AgGa3AsPSe2 (P1)

This crystal was built from AgGa3As2Se2 (P-4m2; itself a constructed crystal) by making a 1 + 1 superlattice of As and P (100) planes (on the ordered crystal's own axes), then rearranging the P and As atoms into a pattern of space group P1.

How was it computed?
Structure relaxed by HSE06 in the program VASP. Relaxed separately: r2SCAN (VASP).

Computing times, on virtual CPUs of a shared Intel Xeon server
Method | k-points | One run
HSE06 (VASP) | 2×2×1 | 6.3 min on 16 CPUs
r2SCAN (VASP) | 4×3×2 | 4.5 min on 12 CPUs
OFR2 (VASP) | 4×3×2 | 2.8 min on 6 CPUs
M11 (VASP) | 2×2×1 | 5.3 min on 16 CPUs
One run is the wall time to compute the 24-atom cell from scratch, at fixed geometry with those k-points, plus any analysis of its bands, orbitals and charges, which differs between methods. Semilocal runs correct the energies, forces and stresses of HSE06 (VASP) for a coarse k-mesh, and a single run's time leaves them out.

The formation energy's elemental references include orthorhombic P. The HSE06 k-mesh is coarse, which can put its gap about 0.1 eV off.

Where are the atoms?
The crystal is triclinic (P1). Its primitive cell in POSCAR format:
AgGa3AsPSe2
1.0
-3.9474 0 -3.9463
3.9562 0.0003 -7.9014
-0.0004 -11.939 0.0003
Ga P As Se Ag
9 3 3 6 3
Direct
0.0034 0.0037 0.4903
0.3373 0.3258 0.4933
0.6591 0.6707 0.4901
0.5014 0.9998 0.265
0.8278 0.3293 0.2611
0.1711 0.6711 0.2616
0.4916 0.0042 0.7243
0.843 0.3293 0.7236
0.1658 0.6662 0.7282
0.3319 0.8364 0.3764
0.6674 0.1651 0.3772
0.1674 0.1652 0.6079
0.001 0.4987 0.3757
0.501 0.4986 0.6094
0.8322 0.8359 0.6089
0.3329 0.835 0.846
0.6649 0.1682 0.8438
0.0018 0.497 0.8462
0.1674 0.1637 0.1434
0.5003 0.5012 0.1413
0.8322 0.8348 0.1432
0.9955 0.0009 0.9931
0.3339 0.3317 0.9957
0.6695 0.6674 0.9932

What does the calculation predict?
Property | HSE06 | r2SCAN
Band gap (eV) | 1.26 | 0.71
Formation energy (eV/atom) | −0.522 | −0.496
Volume per atom (Å³) | 23.28 | 23.14

In HSE06 the gap is direct in this ordered cell. M11 typically makes a semiconductor's gap 4.2 eV too wide. The hybrid M11 in the program VASP disagrees on the band gap, giving 5.60 eV. PBEsol in the program VASP disagrees on the band gap, giving 0.21 eV.

What is known of its stability?
At 0 K, the machine-learned potential PET-OMAD-S finds no imaginary vibration in a supercell of 48 atoms.